Relaxed crystal structures

Li2MnCl4 (Cmmm), relaxed in r2SCAN+U+rVV10:
{"group": "Cmmm", "cell": {"a": 7.216, "b": 10.304, "c": 3.646}, "sites": [["Mn", "2a", 0, 0, 0], ["Li", "4f", 0.25, 0.25, 0.5], ["Cl", "4h", 0.2435, 0, 0.5], ["Cl", "4i", 0, 0.2448, 0]]}

CsMnCl3 (P63/mmc), relaxed in r2SCAN+U+rVV10:
{"group": "P6_3/mmc", "cell": {"a": 7.21, "c": 6.159}, "sites": [["Cs", "2d", "1/3", "2/3", 0.75], ["Mn", "2a", 0, 0, 0], ["Cl", "6h", 0.1611, 0.3222, 0.25]]}

BeMnCl4 (Cmcm), relaxed in r2SCAN+U+rVV10:
{"group": "Cmcm", "cell": {"a": 6.842, "b": 9.725, "c": 7.552}, "sites": [["Mn", "4a", 0, 0, 0], ["Be", "4c", 0, 0.3532, 0.25], ["Cl", "8f", 0, 0.2536, 0.0221], ["Cl", "8g", 0.2423, 0.4879, 0.25]]}

Li2MnCl4 (Fd-3m), relaxed in r2SCAN+U+rVV10:
{"group": "Fd-3m", "origin": 2, "cell": {"a": 10.436}, "sites": [["Mn", "8a", 0.125, 0.125, 0.125], ["Li", "16d", 0.5, 0.5, 0.5], ["Cl", "32e", 0.2565, 0.2565, 0.2565]]}

BeMnCl4 (I-4), relaxed in r2SCAN+U+rVV10:
{"group": "I-4", "cell": {"a": 5.365, "c": 9.784}, "sites": [["Mn", "2a", 0, 0, 0], ["Be", "2c", 0, 0.5, 0.25], ["Cl", "8g", 0.2323, 0.2892, 0.134]]}

Li2MnCl4 (R3m), relaxed in r2SCAN+U+rVV10:
{"group": "R3m", "cell": {"a": 7.338, "c": 18.233}, "sites": [["Mn", "3a", 0, 0, 0], ["Mn", "3a", 0, 0, 0.3734], ["Li", "3a", 0, 0, 0.6377], ["Li", "9b", 0.4903, 0.5097, 0.5069], ["Cl", "3a", 0, 0, 0.2447], ["Cl", "3a", 0, 0, 0.7641], ["Cl", "9b", 0.1586, 0.8414, 0.09], ["Cl", "9b", 0.8394, 0.1606, 0.9221]]}

Li2MnCl4 (I4/mmm), relaxed in r2SCAN+U+rVV10:
{"group": "I4/mmm", "cell": {"a": 5.105, "c": 10.299}, "sites": [["Mn", "2a", 0, 0, 0], ["Li", "4d", 0, 0.5, 0.25], ["Cl", "4c", 0, 0.5, 0], ["Cl", "4e", 0, 0, 0.2412]]}
